Relaxed surfaces of Zr3Sc2Sn5CoNi4 (C2)

Miller indices refer to the conventional cell with roughly a = 13.7 Å, b = 6.1 Å, c = 9.7 Å, beta = 135.0°. A slab's termination, or an adsorbate's site, needn't be the most stable one. Unless it was free, the lattice is the bulk crystal's, which may come from another functional.

A (111) slab (3 Co, 12 Ni, 6 Sc, 15 Sn and 9 Zr atoms, net moment 3.6 μB), relaxed in r2SCAN with the first 18 atoms held:
45
Lattice="7.5327 0 0 -3.7685 10.8509 0 0 0 25.4505" pbc="T T F"
Sn -0.009 6.083 10.687
Ni 4.98 5.236 10.861
Zr 2.507 4.352 11.045
Sn 5.017 2.61 11.394
Ni 2.49 1.759 11.587
Zr 0.026 0.854 11.712
Sn -1.234 9.977 12.076
Ni 3.782 9.126 12.283
Sc 1.273 8.238 12.5
Sn 3.761 6.527 12.819
Ni 1.28 5.63 12.992
Sc -1.275 4.833 13.153
Sn 1.203 3.043 13.535
Co 6.253 2.157 13.68
Zr 3.704 1.301 13.887
Sn 2.495 10.429 14.232
Ni -0.049 9.582 14.406
Zr -2.522 8.697 14.59
Sn -1.271 9.065 7.829
Zr -3.626 10.818 7.807
Ni 3.724 8.335 8.217
Zr 1.231 7.471 8.305
Sn 3.705 5.772 8.584
Ni 1.33 4.798 8.872
Sc -1.258 3.875 9.075
Sn 1.309 2.224 9.198
Ni 6.35 1.262 9.488
Sc 3.75 0.43 9.632
Co -0.011 8.657 10.082
Sn 2.425 9.557 10.076
Zr -2.495 7.839 10.378
Sn -0.02 6.946 14.88
Ni 5.008 6.098 15.133
Zr 2.478 5.251 15.265
Sn 4.946 3.456 15.588
Ni 2.452 2.617 15.868
Sc -0.024 1.739 15.959
Sn 2.429 0.075 16.322
Ni 3.862 9.866 16.425
Sc 1.238 9.013 16.539
Co 1.281 6.405 17.197
Sn 3.695 7.388 17.165
Zr -1.318 5.688 17.263
Sn 1.127 3.916 17.695
Ni 6.241 3.259 17.769

A (11-1) slab (2 Co, 8 Ni, 4 Sc, 10 Sn and 6 Zr atoms, net moment 3.9 μB), relaxed in r2SCAN with the first 12 atoms held:
30
Lattice="7.5327 0 0 -1.2434 7.4111 0 0 0 25.0975" pbc="T T F"
Sc 1.231 0.262 10.566
Sn 6.33 4.891 11.089
Ni 5.011 7.207 11.353
Zr 5.026 2.128 11.615
Sn 2.495 6.761 12.107
Ni 2.552 1.694 12.407
Sc 1.275 4.004 12.69
Sn 0.009 1.281 13.167
Ni 6.253 3.618 13.405
Zr 5.003 5.91 13.654
Sn 3.772 3.191 14.213
Ni 2.539 5.526 14.483
Sc 3.794 1.727 7.816
Sn 1.149 6.519 7.948
Ni 1.29 1.48 8.383
Zr -0.021 3.766 8.612
Sn 6.322 1.004 8.95
Ni 5.033 3.37 9.345
Zr 3.796 5.748 9.549
Sn 2.513 3.019 10.108
Co 1.291 5.32 10.196
Zr 2.538 0.438 14.699
Sn -0.033 5.136 15.188
Co 0.011 0.006 15.651
Sc 6.267 2.34 15.677
Sn 3.795 7.047 16.323
Ni 3.654 1.871 16.428
Zr 2.478 4.346 16.645
Sn 1.252 1.602 17.261
Ni 0.179 3.857 17.372
